Relaxed point defects in Ge4TeSe3 (Pmn21)

Each is one defect in a periodic cell, named by the atoms that it adds and removes. Nearby atoms may have rearranged, and its site needn't be the most stable one. Unless it was free, the lattice is the bulk crystal's, which may come from another functional.

As in place of one Se atom (AsGe32Se23Te8, charge -1), loosely relaxed in r2SCAN+rVV10:
64
Lattice="0 0 -11.6452 11.4305 0 -5.8226 0 -11.6346 -5.8226" pbc="T T T"
Ge 11.39 -7.279 -20.66
Ge 8.485 -9.986 -20.585
Te 11.396 -10.181 -20.236
Ge 5.89 -10.201 -17.657
Ge 8.673 -7.444 -17.67
Se 2.782 -10.07 -17.304
Se 8.491 -10.016 -17.332
Te 5.635 -7.198 -17.345
Se 11.361 -7.187 -17.298
Se 8.498 -4.205 -17.342
Se 11.366 -1.337 -17.324
Ge 8.485 -9.981 -14.755
Ge 2.889 -4.187 -14.75
Ge 8.498 -4.191 -14.767
Ge 11.396 -1.429 -14.784
Ge 2.889 -9.967 -14.733
Ge 11.394 -7.252 -14.733
Ge 5.72 -7.074 -14.603
Ge 5.707 -1.255 -14.609
Se 5.72 -10.25 -14.396
Te 11.407 -10.163 -14.419
Se 2.872 -7.374 -14.4
Se 8.57 -7.378 -14.406
Se 5.725 -4.435 -14.399
Te 11.407 -4.35 -14.402
Se 8.547 -1.569 -14.417
Ge 5.898 -10.203 -11.823
Ge 2.825 -7.467 -11.828
Ge 8.812 -7.458 -11.824
Ge 5.889 -4.415 -11.825
Ge 2.808 -1.672 -11.846
Ge 8.689 -1.647 -11.844
Ge 0.168 -10.396 -11.635
Ge 0.152 -4.629 -11.639
Se 2.769 -10.053 -11.479
Se 8.506 -10.026 -11.512
As 11.398 -7.283 -11.546
Te 5.644 -7.209 -11.516
Se 2.759 -4.241 -11.488
Se 8.498 -4.209 -11.515
Te 5.647 -1.388 -11.526
Se 11.376 -1.341 -11.487
Ge 2.891 -9.997 -8.915
Ge 2.885 -4.176 -8.921
Ge 8.49 -4.188 -8.934
Ge 11.408 -1.45 -8.937
Ge 5.702 -7.077 -8.775
Ge 5.709 -1.253 -8.78
Se 5.717 -10.254 -8.579
Se 2.823 -7.4 -8.585
Se 8.526 -7.371 -8.608
Se 5.722 -4.436 -8.581
Te 11.406 -4.371 -8.605
Se 2.859 -1.577 -8.579
Se 8.551 -1.569 -8.594
Ge 2.724 -7.504 -6.023
Ge 5.878 -4.414 -6.006
Ge 2.822 -1.689 -6.009
Ge 8.7 -1.637 -6.02
Ge 0.194 -10.312 -5.84
Ge 0.16 -4.756 -5.813
Se 2.766 -4.259 -5.665
Te 5.652 -1.389 -5.703
Se 2.862 -1.584 -2.761
